Relaxed crystal structures

C2N2S (Cmce), relaxed in r2SCAN+D4:
{"group": "Cmce", "cell": {"a": 8.908, "b": 7.025, "c": 12.533}, "sites": [["C", "16g", 0.1406, 0.1957, 0.1223], ["N", "16g", 0.241, 0.0916, 0.12], ["S", "8f", 0, 0.1417, 0.6254]]}

C2NS2Cl3 (P21/m), relaxed in r2SCAN+rVV10:
{"group": "P2_1/m", "cell": {"a": 6.393, "b": 6.495, "c": 8.041, "beta": 93.2}, "sites": [["C", "2e", 0.1096, 0.25, 0.2556], ["C", "2e", 0.3237, 0.25, 0.2184], ["N", "2e", 0.0643, 0.25, 0.4117], ["S", "2e", 0.2603, 0.25, 0.5464], ["S", "2e", 0.4962, 0.25, 0.3855], ["Cl", "2e", 0.4064, 0.25, 0.0245], ["Cl", "2e", 0.6829, 0.25, 0.7179], ["Cl", "2e", 0.9184, 0.25, 0.0996]]}

(C4H4N2)(C2N2S)2 (P-1), relaxed in r2SCAN+D4:
{"group": "P-1", "cell": {"a": 3.936, "b": 7.541, "c": 11.44, "alpha": 85.25, "beta": 78.12, "gamma": 52.41}, "sites": [["N", "2i", -0.0272, 0.085, 0.1067], ["C", "2i", -0.0504, 0.1909, 0.0062], ["C", "2i", 0.0228, 0.8944, 0.1013], ["H", "2i", -0.0879, 0.345, 0.0109], ["H", "2i", 0.0407, 0.8083, 0.1831], ["S", "2i", -0.0289, 0.1596, 0.3257], ["C", "2i", -0.0231, 0.2295, 0.4636], ["N", "2i", -0.0101, 0.2556, 0.5606], ["C", "2i", -0.0666, 0.3746, 0.255], ["N", "2i", -0.0828, 0.5135, 0.1987]]}
